Relaxed point defects in W2C (P-31m)

Each is one defect in a periodic cell, named by the atoms that it adds and removes. Nearby atoms may have rearranged, and its site needn't be the most stable one. Unless it was free, the lattice is the bulk crystal's, which may come from another functional.

Au in place of one W atom (AuC24W47), relaxed in r2SCAN:
72
Lattice="0 0 9.488 5.2264 9.0524 0 -10.4528 0 0" pbc="T T T"
C -0.094 0 0.008
C -5.221 0 0.082
Au -8.434 0 0.777
W -0.94 1.547 1.119
W 4.287 7.506 1.119
W -3.49 0 1.198
W -6.111 1.555 1.195
W -3.469 3.047 1.193
W 1.761 3.049 1.213
W -6.126 4.536 1.19
W -0.9 4.517 1.19
W -3.465 6.003 1.213
W 1.757 6.006 1.193
W -0.885 7.498 1.195
C -7.843 1.544 2.414
C -2.615 1.504 2.395
C -5.221 3.031 2.383
C -0.01 2.971 2.364
C 0.005 6.022 2.383
C -5.237 6.081 2.364
C -2.616 7.509 2.414
C 2.612 7.548 2.395
W -6.97 0 3.556
W -1.733 0 3.594
W -4.368 1.498 3.574
W -9.512 1.569 3.639
W -6.942 3.045 3.601
W -1.746 3.008 3.573
W -4.332 4.543 3.552
W 0.894 4.51 3.552
W -1.716 6.008 3.601
W 3.481 6.044 3.573
W -4.286 7.484 3.639
W 0.858 7.555 3.574
C -10.426 0 4.712
C -5.245 0 4.743
C -2.62 4.516 4.754
C 2.607 4.537 4.754
W -3.483 0 5.896
W -6.086 1.516 5.92
W -0.869 1.503 5.92
W -8.697 3.025 5.922
W -3.5 3.022 5.909
W -6.102 4.535 5.926
W -0.875 4.517 5.926
W -3.471 6.027 5.922
W 1.726 6.03 5.909
W -0.86 7.536 5.92
W 4.357 7.55 5.92
W -8.755 0 5.974
C -7.852 1.507 7.147
C -2.636 1.521 7.089
C -5.234 3.02 7.123
C -0.011 3.023 7.123
C -5.238 6.03 7.123
C -0.007 6.032 7.123
C -2.626 7.545 7.147
C 2.591 7.531 7.089
W -6.749 0 8.159
W -1.808 0 8.277
W -4.358 1.51 8.33
W 0.787 1.48 8.299
W -6.98 3.004 8.327
W -1.748 3.007 8.324
W -4.368 4.519 8.316
W 0.859 4.533 8.316
W -1.754 6.048 8.327
W 3.478 6.045 8.324
W 0.868 7.543 8.33
W -4.44 7.572 8.299
C -2.612 4.525 9.463
C 2.615 4.527 9.463

Au in place of one C atom (AuC23W48), relaxed in r2SCAN:
72
Lattice="0 0 9.488 5.2264 9.0524 0 -10.4528 0 0" pbc="T T T"
W -1.151 1.333 0.955
W -8.419 2.863 0.955
W -0.883 4.856 0.955
W -6.04 1.506 1.175
W -3.499 3.013 1.165
W -6.094 4.543 1.16
W -3.501 6.03 1.16
W 1.746 6.05 1.165
W -6.085 7.532 1.16
W -0.897 7.595 1.175
W -3.473 9.042 1.165
W 1.711 9.004 1.175
C -7.767 1.467 2.372
C -2.685 1.467 2.372
C -5.226 3.049 2.372
Au 0 3.017 2.372
C -5.226 6.035 2.372
C 0 6.118 2.372
C -2.64 7.528 2.372
C 2.64 7.528 2.372
W -4.413 1.506 3.569
W -6.954 3.013 3.579
W -4.359 4.543 3.584
W -6.952 6.03 3.584
W -1.746 6.05 3.579
W -4.368 7.532 3.584
W 0.897 7.595 3.569
W -1.711 9.004 3.569
W 3.473 9.042 3.579
W -9.302 1.333 3.789
W -2.034 2.863 3.789
W 0.883 4.856 3.789
C -5.226 0 4.759
C -7.808 4.512 4.776
C -2.617 4.561 4.776
C 5.198 9.032 4.776
W -6.077 1.51 5.916
W -0.902 1.519 5.909
W -8.704 2.986 5.909
W -6.099 4.533 5.932
W -0.847 4.548 5.909
W -3.49 6.03 5.932
W -6.091 7.541 5.932
W -0.882 7.561 5.916
W 1.733 9.034 5.916
W -3.483 3.043 5.985
W 1.763 6.021 5.985
W -3.507 9.041 5.985
C -7.813 1.493 7.116
C -2.64 1.493 7.116
C -5.226 3.013 7.116
C 0 3.017 7.116
C -5.226 6.035 7.116
C 0 6.066 7.116
C -2.609 7.546 7.116
C 2.609 7.546 7.116
W -6.97 3.043 8.247
W -1.763 6.021 8.247
W 3.507 9.041 8.247
W -9.551 1.519 8.323
W -4.376 1.51 8.316
W -1.749 2.986 8.323
W -4.354 4.533 8.3
W 0.847 4.548 8.323
W -6.963 6.03 8.3
W -4.362 7.541 8.3
W 0.882 7.561 8.316
W -1.733 9.034 8.316
C -5.226 0 9.473
C -2.645 4.512 9.456
C 2.617 4.561 9.456
C -5.198 9.032 9.456
